Relaxed crystal structures

Na5AuAs2 (P63/mmc), relaxed in r2SCAN+rVV10:
{"group": "P6_3/mmc", "cell": {"a": 5.026, "c": 17.761}, "sites": [["Na", "2c", "1/3", "2/3", 0.25], ["Na", "4e", 0, 0, 0.1411], ["Na", "4f", "1/3", "2/3", 0.0522], ["Au", "2d", "1/3", "2/3", 0.75], ["As", "4f", "1/3", "2/3", 0.612]]}

Ba4GaI3 (P2/c), relaxed in r2SCAN+rVV10:
{"group": "P2/c", "cell": {"a": 8.652, "b": 9.977, "c": 8.565, "beta": 109.14}, "sites": [["Ba", "4g", 0.2224, 0.1075, 0.0044], ["Ba", "4g", 0.231, 0.3599, 0.4787], ["Ga", "2e", 0, 0.1354, 0.25], ["I", "2e", 0, 0.6254, 0.25], ["I", "2f", 0.5, 0.3844, 0.25], ["I", "2f", 0.5, 0.864, 0.25]]}

Ba4GaI3 (C2/m), relaxed in r2SCAN+rVV10:
{"group": "C2/m", "cell": {"a": 16.752, "b": 4.752, "c": 8.889, "beta": 102.41}, "sites": [["Ga", "2a", 0, 0, 0], ["Ba", "4i", 0.1164, 0, 0.344], ["Ba", "4i", 0.6149, 0, 0.8934], ["I", "4i", 0.2388, 0, 0.7327], ["I", "2d", 0, 0.5, 0.5]]}

KLaO2 (R-3m), relaxed in r2SCAN+rVV10:
{"group": "R-3m", "cell": {"a": 3.704, "c": 18.493}, "sites": [["K", "3a", 0, 0, 0], ["La", "3b", 0, 0, 0.5], ["O", "6c", 0, 0, 0.2316]]}

Sc2In4O9 (P-3c1), relaxed in r2SCAN+rVV10:
{"group": "P-3c1", "cell": {"a": 5.431, "c": 14.465}, "sites": [["Sc", "4c", 0, 0, 0.1446], ["In", "4d", "1/3", "2/3", 0.0236], ["In", "4d", "1/3", "2/3", 0.3094], ["O", "6f", 0.29, 0, 0.25], ["O", "12g", 0.0361, 0.3605, 0.9161]]}

LaCO (C2/m), relaxed in r2SCAN+rVV10:
{"group": "C2/m", "cell": {"a": 7.074, "b": 3.985, "c": 7.308, "beta": 95.79}, "sites": [["La", "4i", 0.1849, 0, 0.2087], ["C", "4i", 0.4567, 0, 0.5705], ["O", "4i", 0.1515, 0, 0.8787]]}

LaCO (C2/m), relaxed in r2SCANh:
{"group": "C2/m", "cell": {"a": 7.078, "b": 3.998, "c": 7.346, "beta": 95.51}, "sites": [["La", "4i", 0.1842, 0, 0.2075], ["C", "4i", 0.4591, 0, 0.5714], ["O", "4i", 0.1523, 0, 0.8794]]}

AgVO3 (Cm), relaxed in r2SCAN+rVV10:
{"group": "Cm", "cell": {"a": 17.857, "b": 3.558, "c": 7.943, "beta": 104.46}, "sites": [["Ag", "2a", 0, 0, 0], ["Ag", "2a", 0.0975, 0, 0.7309], ["Ag", "2a", 0.2956, 0, 0.9089], ["Ag", "2a", 0.55, 0, 0.3688], ["V", "2a", 0.2291, 0, 0.4286], ["V", "2a", 0.4189, 0, 0.641], ["V", "2a", 0.6777, 0, 0.0913], ["V", "2a", 0.8706, 0, 0.3038], ["O", "2a", 0.1409, 0, 0.4615], ["O", "2a", 0.2003, 0, 0.1504], ["O", "2a", 0.289, 0, 0.626], ["O", "2a", 0.3586, 0, 0.3656], ["O", "2a", 0.4269, 0, 0.8566], ["O", "2a", 0.5126, 0, 0.6314], ["O", "2a", 0.5844, 0, 0.1018], ["O", "2a", 0.6714, 0, 0.8761], ["O", "2a", 0.7389, 0, 0.3601], ["O", "2a", 0.8113, 0, 0.1013], ["O", "2a", 0.8978, 0, 0.5774], ["O", "2a", 0.9588, 0, 0.2721]]}
